Relaxed point defects in Cu2CdSiSe2S2 (C2)

Each is one defect in a periodic cell, named by the atoms that it adds and removes. Nearby atoms may have rearranged, and its site needn't be the most stable one. Unless it was free, the lattice is the bulk crystal's, which may come from another functional.

P in place of one S atom (Cd6Cu12PS11Se12Si6, charge +1), loosely relaxed in r2SCAN:
48
Lattice="3.3965 -8.3824 4.9683 3.3965 8.3824 4.9683 -5.0858 0 9.979" pbc="T T T"
Cu 0.942 -2.517 3.084
Cu 1.039 2.891 3.75
Se -0.533 -1.007 4.14
Cd 3.358 -0.047 5.016
Cd 3.337 5.606 5.041
Se 1.411 1.578 5.732
Se 1.854 -4.598 6.094
Cu -0.259 -0.071 6.382
P 3.326 -6.288 6.98
S 3.846 -1.584 7.014
S -2.066 1.206 6.969
S 3.876 4.009 6.989
Si 1.947 -8.039 7.43
Si 2.109 2.889 7.487
Si 2.206 -2.835 7.623
S 0.381 -1.699 7.826
S 0.389 4.067 7.984
Cu 4.493 -0.013 8.543
Cu -1.515 2.816 8.476
Cu -1.424 -2.858 8.612
Se -3.148 -1.245 9.191
Se 2.805 1.599 9.249
Se 2.84 -3.866 9.538
Cd 0.821 -0.056 9.794
Cd 0.981 5.629 9.909
Cd 0.862 -5.589 9.95
Se -1.087 1.693 10.631
Se -1.144 -4.028 10.701
Se 4.806 -1.085 10.692
Cu -2.303 -0.21 11.124
Cu 3.057 2.76 11.408
Cu 3.17 -2.628 11.568
S 1.24 -1.468 11.896
S 1.312 4.082 11.966
Si -0.431 -2.698 12.41
Si -0.432 2.926 12.485
S -2.166 -1.501 12.92
S 3.517 1.226 13.033
S -2.174 4.065 13.003
Cu 1.788 -0.126 13.604
Se 0.306 -3.883 14.204
Se 0.205 1.589 14.226
Cd -0.747 -6.231 14.709
Se 2.283 -1.336 15.614
Cu 0.576 2.735 16.324
Cu 0.545 -2.85 16.414
Si 2.971 0.014 17.299
S 1.251 1.177 17.809

P in place of one S atom (Cd12Cu24PS23Se24Si12, charge -1), relaxed in r2SCAN:
96
Lattice="0.8536 8.3824 9.9578 -0.8536 8.3824 -9.9578 -11.8787 5.5883 0.0423" pbc="T T T"
Cu -4.491 11.168 -8.532
Cu -10.496 13.945 -8.542
S -6.308 12.416 -7.909
P -12.153 15.239 -7.845
Si -2.074 8.525 -7.472
Si -8.054 11.249 -7.43
S -3.909 9.606 -6.985
S -9.801 12.413 -6.99
Cu -5.676 8.327 -6.327
Cu -11.622 11.184 -6.34
Se -1.462 7.164 -5.691
Se -7.363 9.96 -5.665
Cd -3.385 11.139 -5.019
Cd -9.391 13.964 -4.982
Se -5.368 7.166 -4.21
Se -11.302 9.982 -4.221
Se -5.352 12.766 -4.241
Se -11.317 15.606 -4.2
Cu -1.131 8.371 -3.608
Cu -7.069 11.171 -3.558
Cu -1.128 13.978 -3.562
Cu -7.064 16.739 -3.566
S -2.928 9.649 -2.962
S -2.913 4.04 -2.947
S -8.866 6.847 -2.915
S -8.869 12.445 -2.949
S -2.928 15.234 -2.928
S -8.852 18.001 -2.913
Si -4.67 8.485 -2.469
Si -10.604 11.267 -2.451
Si -4.667 14.051 -2.473
Si -10.613 16.857 -2.423
S -0.467 6.861 -2.03
S -6.427 9.641 -1.994
S -0.469 12.456 -1.993
S -6.413 15.22 -1.997
Cu -2.246 5.572 -1.399
Cu -2.26 11.167 -1.401
Cu -8.217 13.954 -1.376
Cu -8.231 8.378 -1.343
Se -3.952 7.19 -0.717
Se -9.957 9.963 -0.693
Se -3.976 12.761 -0.709
Se -9.904 15.567 -0.663
Cd -5.906 5.568 0.041
Cd -5.949 11.148 0.026
Cd -11.877 13.939 0.047
Cd -0.005 13.999 0.02
Cd -5.922 16.734 0.019
Cd 0.008 2.67 0.122
Se -1.965 4.409 0.725
Se -1.963 9.979 0.724
Se -7.876 7.175 0.75
Se -7.916 12.77 0.753
Se -1.993 15.556 0.759
Se -7.89 18.348 0.754
Cu -3.67 8.37 1.405
Cu -9.626 11.152 1.41
Cu -3.681 13.953 1.412
Cu -9.603 16.759 1.445
S -5.46 9.64 2.044
S -5.478 15.215 2.046
S -11.41 12.432 2.061
S -11.406 18.022 2.06
Si -1.286 5.682 2.495
Si -7.214 8.477 2.515
Si -1.272 11.267 2.491
Si -7.221 14.053 2.524
S -3.029 6.858 2.977
S -8.938 9.668 3.001
S -3.026 12.421 2.969
S -8.962 15.225 3.005
Cu -4.82 5.574 3.6
Cu -10.767 8.398 3.611
Cu -4.814 11.152 3.613
Cu -10.763 13.955 3.617
Se -0.586 4.424 4.278
Se -6.528 7.177 4.278
Se -0.58 9.977 4.257
Se -6.508 12.772 4.289
Cd -2.539 8.354 5.002
Cd -8.467 11.145 5.035
Cd -2.545 13.936 4.993
Cd -8.485 16.736 5.029
Se -4.506 9.975 5.735
Se -10.439 12.769 5.733
Cu -0.262 11.16 6.377
Cu -6.229 13.955 6.413
Si -3.804 11.263 7.5
Si -9.763 14.061 7.506
S 0.38 9.636 7.928
S -5.544 12.44 7.973
Cu -1.386 8.351 8.612
Cu -7.323 11.151 8.58
Se -9.031 12.754 9.242
Se -3.104 9.974 9.259

P in place of one S atom (Cd12Cu24PS23Se24Si12, atomic moments summing to 0.8 μB), relaxed in r2SCAN:
96
Lattice="0.8536 8.3824 9.9578 -0.8536 8.3824 -9.9578 -11.8787 5.5883 0.0423" pbc="T T T"
Cu -4.502 11.158 -8.543
Cu -10.453 13.987 -8.505
S -6.306 12.421 -7.913
P -12.17 15.25 -7.877
Si -2.098 8.504 -7.468
Si -8.045 11.249 -7.433
S -3.896 9.615 -6.984
S -9.789 12.411 -6.967
Cu -5.67 8.336 -6.344
Cu -11.616 11.184 -6.332
Se -1.459 7.166 -5.695
Se -7.359 9.957 -5.672
Cd -3.411 11.128 -4.995
Cd -9.349 13.949 -4.962
Se -5.374 7.173 -4.22
Se -11.304 9.982 -4.223
Se -5.358 12.765 -4.242
Se -11.303 15.572 -4.196
Cu -1.139 8.361 -3.601
Cu -7.071 11.163 -3.568
Cu -1.132 13.939 -3.605
Cu -7.072 16.749 -3.565
S -2.924 9.644 -2.955
S -2.918 15.221 -2.959
S -2.924 4.043 -2.946
S -8.87 6.844 -2.921
S -8.862 12.442 -2.942
S -8.857 18.03 -2.916
Si -4.673 8.485 -2.474
Si -10.605 11.271 -2.454
Si -4.668 14.058 -2.482
Si -10.604 16.862 -2.432
S -0.471 6.856 -2.027
S -6.422 9.65 -1.996
S -0.47 12.446 -2.01
S -6.413 15.224 -2.003
Cu -2.265 5.58 -1.402
Cu -8.226 8.385 -1.368
Cu -2.266 11.165 -1.396
Cu -8.212 13.954 -1.373
Se -3.963 7.195 -0.718
Se -9.946 9.971 -0.705
Se -3.976 12.768 -0.717
Se -9.907 15.565 -0.678
Cd -5.903 5.558 0.028
Cd -5.944 11.153 0.025
Cd -11.877 13.94 0.041
Cd -0.022 13.963 0.021
Cd -5.929 16.737 0.014
Cd 0.002 2.721 0.093
Se -1.984 4.417 0.713
Se -7.863 7.193 0.739
Se -1.959 9.979 0.723
Se -7.911 12.77 0.749
Se -1.983 15.566 0.737
Se -7.898 18.347 0.759
Cu -3.657 8.363 1.402
Cu -9.62 11.154 1.398
Cu -3.672 13.955 1.398
Cu -9.611 16.748 1.436
S -5.439 9.643 2.043
S -5.471 15.221 2.035
S -11.404 12.43 2.063
S -11.399 18.026 2.065
Si -1.283 5.682 2.472
Si -7.183 8.477 2.51
Si -1.268 11.271 2.487
Si -7.217 14.06 2.513
S -3.016 6.853 2.983
S -8.916 9.668 2.977
S -3.014 12.433 2.965
S -8.961 15.224 2.999
Cu -4.81 5.572 3.601
Cu -10.705 8.376 3.619
Cu -4.801 11.163 3.61
Cu -10.758 13.952 3.626
Se -0.58 4.367 4.236
Se -6.516 7.182 4.277
Se -0.579 9.978 4.25
Se -6.506 12.775 4.278
Cd -2.543 8.37 4.99
Cd -8.464 11.167 5.022
Cd -2.547 13.941 5
Cd -8.488 16.745 5.016
Se -4.513 9.976 5.726
Se -10.446 12.761 5.746
Cu -0.274 11.167 6.359
Cu -6.226 13.953 6.403
Si -3.813 11.262 7.492
Si -9.773 14.077 7.512
S 0.369 9.656 7.923
S -5.559 12.435 7.968
Cu -1.401 8.354 8.569
Cu -7.358 11.17 8.612
Se -3.109 9.972 9.25
Se -9.069 12.781 9.292
